Relaxed surfaces of SiGaW6 (Pmma)

Miller indices refer to the conventional cell with roughly a = 4.5 Å, b = 4.5 Å, c = 12.1 Å. A slab's termination, or an adsorbate's site, needn't be the most stable one. Unless it was free, the lattice is the bulk crystal's, which may come from another functional.

A (001) slab (2 Ga, 2 Si and 12 W atoms), relaxed in r2SCAN:
16
Lattice="4.5208 0 0 0 4.5201 0 0 0 25.3458" pbc="T T F"
Ga 1.13 2.26 7.356
Si 3.391 0 7.632
W 1.13 0 8.783
W 3.391 2.26 8.792
W 3.391 0 10.329
W 1.13 2.26 10.298
W 1.13 0 11.92
W 3.391 2.26 11.926
W 3.391 0 13.426
W 1.13 2.26 13.42
W 1.13 0 15.017
W 3.391 2.26 15.048
W 3.391 0 16.563
W 1.13 2.26 16.554
Si 1.13 0 17.713
Ga 3.391 2.26 17.99
